Relaxed surfaces of ScRu2Si2 (I4/mmm)

Miller indices refer to the conventional cell with roughly a = 4.1 Å, c = 9.3 Å. A slab's termination, or an adsorbate's site, needn't be the most stable one. Unless it was free, the lattice is the bulk crystal's, which may come from another functional.

A (001) slab (12 Ru, 6 Sc and 12 Si atoms), relaxed in r2SCAN+rVV10:
30
Lattice="5.8098 0 0 0 5.8098 0 0 0 28.7397" pbc="T T F"
Sc 0 0 8.016
Si 2.905 0 8.593
Si 0 2.905 8.591
Ru 1.472 1.472 9.738
Ru 4.337 1.472 9.738
Ru 1.472 4.338 9.738
Ru 4.337 4.338 9.738
Si 0 0 10.871
Si 2.905 2.905 10.91
Sc 2.905 0 12.021
Sc 0 2.905 12.043
Si 0 0 13.249
Si 2.905 2.905 13.274
Ru 1.45 1.452 14.37
Ru 4.359 1.452 14.37
Ru 1.45 4.357 14.37
Ru 4.359 4.357 14.37
Si 2.905 0 15.466
Si 0 2.905 15.491
Sc 0 0 16.697
Sc 2.905 2.905 16.719
Si 2.905 0 17.829
Si 0 2.905 17.869
Ru 1.472 1.433 19.002
Ru 4.337 1.433 19.002
Ru 1.472 4.377 19.002
Ru 4.337 4.377 19.002
Si 0 0 20.148
Si 2.905 2.905 20.147
Sc 0 2.905 20.724

A (323) slab (20 Ru, 10 Sc and 20 Si atoms), relaxed in r2SCAN+rVV10:
50
Lattice="7.9671 0 0 3.6838 9.1465 0 0 0 25.0501" pbc="T T F"
Si 9.648 6.921 7.737
Sc 0.336 0.113 8.067
Ru 7.306 7.138 8.064
Si 1.812 2.578 8.259
Ru 5.637 0.076 8.355
Si 3.289 0.426 8.375
Ru 7.491 2.633 8.725
Ru 9.307 4.83 8.918
Si 5.338 6.498 8.98
Sc 4.145 3.913 9.162
Si 7.089 4.9 9.541
Ru 3.22 6.892 9.477
Ru 5.579 8.558 10.075
Si 6.231 1.359 10.176
Sc 8.428 7.617 10.242
Ru 3.916 1.431 10.492
Si 11.264 8.741 10.879
Sc 0.988 2.35 11
Si 2.444 5.184 10.96
Ru 6.068 3.438 11.144
Ru 8.191 5.183 11.72
Si 3.848 3.419 11.878
Sc 5.234 6.136 12.064
Si 6.758 9.035 12.064
Ru 10.3 7.13 12.273
Ru 4.528 9.04 12.777
Sc 5.911 0.887 12.986
Si 8.071 7.135 12.986
Si 7.297 3.604 13.172
Ru 2.953 1.841 13.33
Ru 5.077 3.586 13.907
Si 8.7 1.839 14.09
Sc 2.19 4.673 14.05
Si 3.565 7.429 14.171
Ru 7.228 5.592 14.558
Sc 6.4 8.553 14.808
Si 4.914 5.665 14.874
Ru 9.249 7.612 14.976
Si 4.056 2.124 15.509
Ru 7.924 0.131 15.573
Sc 6.999 3.11 15.889
Si 5.807 0.525 16.071
Ru 1.837 2.194 16.132
Ru 3.654 4.391 16.326
Si 7.856 6.597 16.675
Ru 5.508 6.948 16.695
Si 9.333 4.445 16.791
Sc 2.841 6.91 16.984
Ru 7.522 9.032 16.986
Si 1.496 0.103 17.313

A (114) slab (12 Ru, 6 Sc and 12 Si atoms), relaxed in r2SCAN+rVV10:
30
Lattice="5.8098 0 0 2.9049 7.4186 0 0 0 25.7384" pbc="T T F"
Si 5.882 4.477 7.88
Sc 5.746 0.882 8.616
Ru 4.616 6.315 8.592
Si 2.832 1.193 9.041
Ru 1.426 3.18 9.202
Ru 4.317 3.208 9.174
Si 2.802 4.977 9.174
Sc 5.88 5.604 10.544
Ru 1.45 0.839 10.947
Ru 4.309 0.875 10.948
Si 5.789 2.691 11.005
Si 2.896 6.458 11.045
Sc 2.87 3.398 11.979
Si 2.884 0.485 12.774
Ru 4.335 6.002 12.844
Ru 7.284 6.066 12.894
Si 5.831 4.165 12.964
Sc 5.844 1.252 13.76
Si 2.926 1.959 14.733
Si 2.914 5.611 14.693
Ru 4.406 3.775 14.79
Ru 7.265 3.811 14.792
Sc 5.74 6.465 15.195
Ru 1.479 1.47 16.536
Ru 4.398 1.442 16.564
Si 3.008 7.091 16.564
Si 5.883 3.457 16.697
Sc 2.969 3.768 17.123
Ru 7.004 5.753 17.147
Si 2.833 0.173 17.858

A (103) slab (12 Ru, 6 Sc and 12 Si atoms), relaxed in r2SCAN+rVV10:
30
Lattice="4.1082 0 0 -2.0541 7.6977 0 0 0 28.441" pbc="T T F"
Ru 2.054 1.429 7.511
Si 0 6.8 7.745
Si 0 2.134 8.279
Sc 2.054 4.306 8.465
Ru 2.054 7.447 8.626
Ru 0 5.776 9.846
Sc 2.054 1.132 10.282
Si 0 3.459 10.293
Si 2.054 6.498 10.762
Ru 2.054 4.173 11.174
Ru 0 2.502 12.398
Si 0 0.18 12.705
Sc 0 5.562 12.98
Si 2.054 3.153 13.29
Ru 2.054 0.853 13.601
Ru 2.054 6.917 14.84
Si 2.054 4.617 15.151
Sc 0 2.208 15.461
Si 0 7.59 15.736
Ru 0 5.268 16.043
Ru 2.054 3.597 17.267
Si 2.054 1.273 17.679
Si 0 4.311 18.148
Sc 2.054 6.638 18.159
Ru 0 1.994 18.595
Ru 2.054 0.323 19.815
Sc 2.054 3.465 19.976
Si 0 5.636 20.162
Si 0 0.97 20.696
Ru 2.054 6.341 20.93

A (001) slab (6 Ru, 3 Sc and 6 Si atoms), relaxed in r2SCAN+rVV10 with the first 5 atoms held:
15
Lattice="4.1082 0 0 0 4.1082 0 0 0 27.5469" pbc="T T F"
Si 2.054 2.054 12.063
Ru 2.054 0 13.177
Ru 0 2.054 13.177
Si 0 0 14.291
Sc 2.054 2.054 15.484
Si 0 0 7.51
Ru 2.054 0 8.57
Ru 0 2.054 8.57
Si 2.054 2.054 9.663
Sc 0 0 10.793
Si 0 0 16.663
Ru 2.054 0 17.843
Ru 0 2.054 17.843
Si 2.054 2.054 19.09
Sc 0 0 19.622

A (211) slab (12 Ru, 6 Sc and 12 Si atoms), relaxed in r2SCAN+rVV10:
30
Lattice="5.4516 0 0 0.808 7.926 0 0 0 25.2452" pbc="T T F"
Si 4.29 2.349 7.783
Ru 3.376 0.181 8.019
Ru 1.03 1.696 8.531
Sc 2.276 4.418 8.569
Si 5.343 6.192 8.781
Si 2.005 7.419 9.119
Ru 4.964 3.973 9.358
Sc 3.871 1.184 10.202
Ru 3.595 6.305 10.349
Si 1.265 2.869 10.531
Si 3.315 4.063 11.071
Ru 1.152 0.643 11.235
Sc 0.859 5.775 11.738
Ru 5.082 2.996 12.182
Si 3.689 7.483 12.384
Si 4.926 0.759 12.861
Ru 3.533 5.246 13.063
Sc 2.305 2.467 13.507
Ru 2.012 7.599 14.011
Si 5.301 4.179 14.174
Si 1.899 5.373 14.715
Ru 5.021 1.936 14.897
Sc 4.745 7.058 15.043
Ru 3.652 4.268 15.887
Si 1.159 0.822 16.126
Si 3.272 2.05 16.464
Sc 0.888 3.824 16.676
Ru 2.134 6.545 16.714
Ru 4.432 0.134 17.226
Si 4.326 5.893 17.463

A (301) slab (16 Ru, 8 Sc and 16 Si atoms), relaxed in r2SCAN+rVV10:
40
Lattice="4.1082 0 0 -2.0541 13.9913 0 0 0 25.3862" pbc="T T F"
Ru 2.054 5.837 7.743
Si 0 4.629 7.907
Sc 0 9.181 8.44
Ru 2.054 11.313 8.361
Si 0 12.438 8.477
Si 2.054 0.922 8.727
Ru 0 2.228 8.847
Ru 0 6.4 9.585
Si 2.054 7.461 9.579
Sc 2.054 4.179 9.687
Si 2.054 9.891 10.22
Ru 0 11.023 10.375
Sc 2.054 13.376 10.616
Ru 2.054 1.644 10.925
Si 0 2.767 11.143
Si 0 5.134 11.561
Ru 2.054 6.266 11.657
Sc 0 8.449 12.029
Ru 2.054 10.796 12.397
Si 0 11.912 12.556
Si 2.054 0.27 12.83
Ru 0 1.386 12.989
Sc 2.054 3.733 13.357
Ru 0 5.915 13.729
Si 2.054 7.048 13.825
Si 2.054 9.415 14.243
Ru 0 10.537 14.462
Sc 2.054 12.797 14.77
Ru 2.054 1.159 15.011
Si 0 2.291 15.166
Sc 0 8.002 15.699
Si 0 4.721 15.807
Ru 2.054 5.782 15.801
Ru 2.054 9.954 16.539
Si 0 11.26 16.659
Sc 2.054 3.001 16.946
Si 0 13.735 16.909
Ru 0 0.869 17.025
Si 2.054 7.553 17.479
Ru 0 6.344 17.643

A (105) slab (28 Ru, 14 Sc and 28 Si atoms), relaxed in r2SCAN+rVV10:
70
Lattice="8.2163 0 0 -2.0541 11.2589 0 0 0 26.6829" pbc="T T F"
Si 2.077 2.496 7.688
Si 6.139 2.494 7.688
Sc -0.001 0.296 7.927
Ru 2.053 4.802 7.967
Ru 6.163 4.8 7.964
Ru 0 2.928 8.68
Ru 4.108 2.908 8.731
Si -0.002 5.343 8.856
Si 4.11 5.277 8.902
Si 0.019 9.821 9.311
Si 4.089 9.822 9.313
Ru 2.055 0.938 9.446
Ru 6.161 0.939 9.447
Sc 2.069 7.347 9.525
Sc 6.148 7.343 9.532
Ru 2.054 10.325 10.325
Ru 6.163 10.29 10.315
Si 0.001 1.422 10.517
Si 4.108 1.403 10.508
Sc 2.055 3.825 10.611
Sc 6.162 3.824 10.622
Si 0.001 6.11 11.137
Si 4.107 6.114 11.153
Ru -0.006 8.462 11.224
Ru 4.114 8.466 11.231
Ru 2.052 6.612 12.157
Ru 6.164 6.599 12.163
Si 2.051 8.965 12.24
Si 6.166 8.938 12.26
Sc 2.048 0.023 12.397
Sc 6.169 0.023 12.397
Si -0.001 2.412 12.675
Si 4.11 2.403 12.678
Ru 0.002 4.721 12.972
Ru 4.106 4.717 12.98
Ru 2.056 2.828 13.703
Ru 6.16 2.823 13.711
Si 2.053 5.142 14.005
Si 6.164 5.132 14.008
Sc -0.006 7.521 14.286
Sc 4.114 7.522 14.286
Si 2.058 9.838 14.443
Si 6.159 9.865 14.423
Ru -0.002 0.945 14.52
Ru 4.11 0.932 14.526
Si 2.055 1.431 15.529
Si 6.161 1.434 15.546
Ru -0.006 10.337 15.452
Ru 4.114 10.341 15.459
Sc 0 3.721 16.061
Sc 4.107 3.719 16.072
Si 2.054 6.141 16.175
Si 6.161 6.122 16.166
Ru 2.054 8.479 16.358
Ru 6.162 8.513 16.368
Sc 0.014 0.201 17.151
Sc 4.094 0.197 17.158
Ru 0.001 6.605 17.236
Ru 4.107 6.606 17.237
Si 0.019 8.982 17.37
Si 4.089 8.982 17.372
Si 6.164 2.201 17.827
Si 2.053 2.267 17.781
Ru 2.054 4.637 17.952
Ru 6.163 4.617 18.003
Ru 0 2.744 18.719
Ru 4.109 2.743 18.716
Sc 6.163 7.249 18.756
Si 0.023 5.05 18.995
Si 4.085 5.048 18.995

A (107) slab (18 Ru, 9 Sc and 18 Si atoms), relaxed in r2SCAN+rVV10 with the first 17 atoms held:
45
Lattice="4.1082 0 0 -2.0541 15.1005 0 0 0 26.9423" pbc="T T F"
Si 0 11.687 11.454
Ru 2.054 7.435 11.648
Sc 2.054 14.007 11.962
Ru 0 5.479 12.276
Si 2.054 1.227 12.47
Si 0 7.775 12.709
Ru 2.054 3.523 12.903
Sc 2.054 10.096 13.217
Ru 0 1.568 13.531
Si 0 12.416 13.725
Si 0 3.864 13.964
Ru 0 14.712 14.158
Sc 2.054 6.184 14.472
Ru 2.054 12.756 14.786
Si 0 8.504 14.98
Si 2.054 15.052 15.219
Ru 0 10.8 15.413
Si 0 1.931 7.508
Ru 0 4.216 7.918
Ru 2.054 2.268 8.549
Si 2.054 13.037 8.824
Si 2.054 4.593 8.891
Ru 0 0.245 9.12
Sc 0 6.513 9.76
Ru 0 13.363 9.82
Si 2.054 9.049 9.974
Si 2.054 0.571 10.158
Ru 2.054 11.347 10.411
Sc 0 2.906 10.499
Ru 0 9.367 11.007
Si 2.054 5.118 11.23
Sc 2.054 2.142 15.889
Ru 2.054 8.854 16.103
Si 0 4.554 16.217
Si 2.054 11.207 16.561
Ru 0 6.889 16.729
Sc 0 13.626 16.658
Ru 2.054 4.927 17.344
Si 0 0.516 17.55
Sc 0 9.388 17.779
Ru 0 2.916 17.925
Si 2.054 7.288 17.936
Ru 2.054 0.977 18.489
Si 2.054 3.244 18.994
Sc 0 5.504 18.98

A (113) slab (40 Ru, 20 Sc and 40 Si atoms), relaxed in r2SCAN+rVV10:
100
Lattice="11.6196 0 0 2.9049 12.6915 0 0 0 25.459" pbc="T T F"
Si 2.904 0.547 7.755
Si 8.718 1.914 8.115
Sc 5.815 5.828 8.136
Sc 11.637 5.784 8.15
Si 8.748 9.737 8.183
Si 2.872 9.843 8.169
Ru 7.298 7.985 8.538
Ru 10.195 7.98 8.513
Ru 13.013 8.109 8.532
Ru 7.298 3.75 8.645
Si 8.732 5.994 8.608
Ru 4.358 8.12 8.556
Ru 10.13 3.754 8.651
Si 2.889 6.293 8.673
Si 5.563 2.374 9.122
Si 11.882 2.401 9.134
Sc 5.837 10.478 9.19
Sc 11.62 10.691 9.284
Ru 1.49 0.584 9.498
Ru 4.334 0.559 9.479
Ru 7.255 0.784 9.547
Ru 10.188 0.815 9.577
Si 8.777 11.504 9.792
Si 2.846 11.552 9.812
Sc 2.913 3.204 10.332
Si 5.837 7.796 10.346
Si 11.592 7.836 10.367
Ru 1.456 5.99 10.506
Ru 4.35 5.96 10.482
Ru 7.303 5.983 10.568
Ru 10.133 6.008 10.581
Sc 8.714 3.307 10.703
Si 5.919 4.161 10.795
Si 11.511 4.183 10.806
Sc 2.917 8.624 10.926
Sc 8.702 8.619 11.007
Si 2.917 0.443 11.361
Si 8.709 0.539 11.406
Ru 4.349 11.332 11.645
Ru 7.278 11.336 11.638
Ru 10.171 11.416 11.673
Ru 13.065 11.41 11.681
Si 5.822 9.537 11.983
Si 11.606 9.59 11.989
Sc 5.802 1.333 12.29
Sc 11.632 1.337 12.274
Si 2.916 5.793 12.289
Si 8.709 5.901 12.446
Ru 1.405 3.964 12.59
Ru 4.41 3.96 12.59
Ru 7.21 4.106 12.869
Ru 10.214 4.103 12.869
Si 2.91 2.166 13.013
Si 8.704 2.273 13.17
Sc 5.818 6.734 13.169
Sc 11.607 6.729 13.185
Si 2.919 11.168 13.47
Si 8.702 11.221 13.476
Ru 4.354 9.342 13.786
Ru 13.079 9.348 13.778
Ru 7.247 9.422 13.821
Ru 10.176 9.426 13.814
Si 2.91 7.528 14.053
Si 8.703 7.624 14.098
Sc 5.822 12.139 14.452
Sc 11.608 12.134 14.533
Si 5.7 3.905 14.664
Si 11.729 3.883 14.653
Sc 2.906 4.759 14.756
Ru 1.487 2.058 14.878
Ru 4.317 2.083 14.891
Ru 7.27 2.107 14.977
Ru 10.164 2.077 14.953
Si 11.648 0.23 15.092
Si 5.782 0.271 15.113
Sc 8.707 4.863 15.127
Si 11.678 9.206 15.647
Si 5.747 9.254 15.667
Ru 4.365 7.283 15.912
Ru 13.051 7.251 15.882
Ru 7.285 7.508 15.98
Ru 10.13 7.482 15.961
Sc 2.904 10.067 16.175
Si 6.057 5.693 16.337
Si 11.357 5.666 16.325
Sc 8.687 10.28 16.269
Si 8.73 1.774 16.786
Ru 1.49 4.312 16.808
Ru 4.322 4.317 16.814
Ru 1.424 0.087 16.946
Ru 4.322 0.081 16.921
Si 2.887 2.072 16.851
Ru 10.167 12.638 16.903
Ru 13.131 12.649 16.927
Sc 5.804 2.238 17.323
Sc 11.602 2.282 17.309
Si 2.901 6.153 17.345
Si 11.652 10.915 17.29
Si 5.777 11.021 17.276
Si 8.715 7.519 17.704

A (105) slab (14 Ru, 7 Sc and 14 Si atoms), relaxed in r2SCAN+rVV10 with the first 13 atoms held:
35
Lattice="4.1082 0 0 -2.0541 11.2589 0 0 0 26.4365" pbc="T T F"
Si 0 6.126 11.063
Ru 0 8.457 11.237
Ru 2.054 6.583 12.079
Si 2.054 8.913 12.253
Sc 2.054 0.016 12.5
Si 0 2.379 12.746
Ru 0 4.709 12.921
Ru 2.054 2.835 13.762
Si 2.054 5.165 13.937
Sc 0 7.528 14.183
Si 2.054 9.89 14.43
Ru 0 0.962 14.604
Ru 0 10.347 15.446
Si 2.054 2.42 7.675
Ru 2.054 4.722 7.938
Sc 0 0.194 7.952
Ru 0 2.856 8.707
Si 0 5.289 8.817
Si 0 9.741 9.256
Ru 2.054 0.911 9.487
Sc 2.054 7.354 9.459
Ru 2.054 10.286 10.32
Si 0 1.397 10.588
Sc 2.054 3.824 10.64
Si 2.054 1.438 15.603
Sc 0 3.741 16.078
Si 2.054 6.149 16.153
Ru 2.054 8.501 16.312
Ru 0 6.585 17.146
Sc 0 0.222 17.218
Si 0 8.925 17.289
Si 2.054 2.245 17.858
Ru 2.054 4.607 17.917
Ru 0 2.747 18.773
Si 0 5.062 18.908

A (118) slab (40 Ru, 20 Sc and 40 Si atoms), relaxed in r2SCAN+rVV10:
100
Lattice="5.8098 0 0 0 25.0038 0 0 0 25.6192" pbc="T T F"
Si 0 3.292 7.472
Si 2.905 15.903 7.568
Sc 0 0.175 7.954
Ru 1.532 4.973 8.064
Ru 4.277 4.973 8.064
Ru 1.354 17.57 8.065
Ru 4.456 17.57 8.065
Si 0 6.722 8.428
Si 2.905 19.289 8.444
Si 2.905 0.391 8.481
Si 0 12.978 8.484
Ru 1.464 2.208 8.952
Ru 4.346 2.208 8.952
Sc 0 9.765 8.977
Ru 1.441 14.743 8.968
Ru 4.369 14.743 8.968
Sc 2.905 22.275 9.028
Si 2.905 3.955 9.606
Si 2.905 10.17 9.562
Si 0 16.464 9.588
Si 0 22.648 9.587
Sc 2.905 6.934 9.754
Sc 0 19.472 9.784
Ru 1.461 11.983 9.997
Ru 4.349 11.983 9.997
Ru 1.45 24.481 10.105
Ru 4.36 24.481 10.105
Sc 0 4.532 10.339
Sc 2.905 17.044 10.364
Si 2.905 13.78 10.487
Si 0 1.318 10.571
Si 0 7.501 10.726
Si 2.905 20.038 10.76
Ru 1.468 9.295 11.204
Ru 4.342 9.295 11.204
Ru 1.435 21.817 11.269
Ru 4.375 21.817 11.269
Si 0 11.105 11.619
Sc 0 14.205 11.581
Sc 2.905 1.697 11.67
Si 2.905 4.847 11.793
Si 0 17.364 11.786
Si 2.905 23.583 11.765
Ru 1.464 6.615 12.303
Ru 4.346 6.615 12.303
Ru 1.442 19.128 12.323
Ru 4.368 19.128 12.323
Sc 2.905 11.517 12.683
Si 2.905 14.642 12.73
Si 0 2.141 12.788
Si 2.905 8.365 12.831
Si 0 20.869 12.889
Sc 0 23.993 12.936
Ru 1.441 3.892 13.316
Ru 4.369 3.892 13.316
Ru 1.463 16.382 13.296
Ru 4.347 16.382 13.296
Si 0 5.66 13.826
Si 2.905 18.146 13.833
Sc 0 8.81 13.949
Si 0 11.927 13.855
Sc 2.905 21.306 14.039
Si 2.905 24.405 14
Ru 1.437 1.212 14.415
Ru 4.373 1.212 14.415
Ru 1.47 13.693 14.35
Ru 4.34 13.693 14.35
Si 2.905 3.006 14.893
Si 0 15.473 14.859
Si 2.905 9.188 15.048
Si 0 21.731 15.132
Sc 2.905 5.975 15.28
Sc 0 18.466 15.255
Ru 1.455 11.029 15.514
Ru 4.355 11.029 15.514
Ru 1.444 23.528 15.622
Ru 4.366 23.528 15.622
Sc 2.905 16.038 15.835
Sc 0 3.573 15.866
Si 0 6.551 16.013
Si 2.905 12.863 16.032
Si 2.905 19.046 16.031
Si 0 0.337 16.058
Sc 2.905 0.742 16.642
Sc 0 13.236 16.591
Ru 1.441 8.299 16.667
Ru 4.369 8.299 16.667
Ru 1.464 20.767 16.652
Ru 4.346 20.767 16.652
Si 0 10.116 17.138
Si 2.905 22.532 17.135
Si 2.905 3.785 17.191
Si 0 16.221 17.175
Ru 1.372 5.534 17.555
Ru 4.437 5.534 17.555
Ru 1.551 17.941 17.554
Ru 4.259 17.941 17.554
Sc 2.905 10.332 17.665
Si 2.905 7.214 18.147
Si 0 19.608 18.052
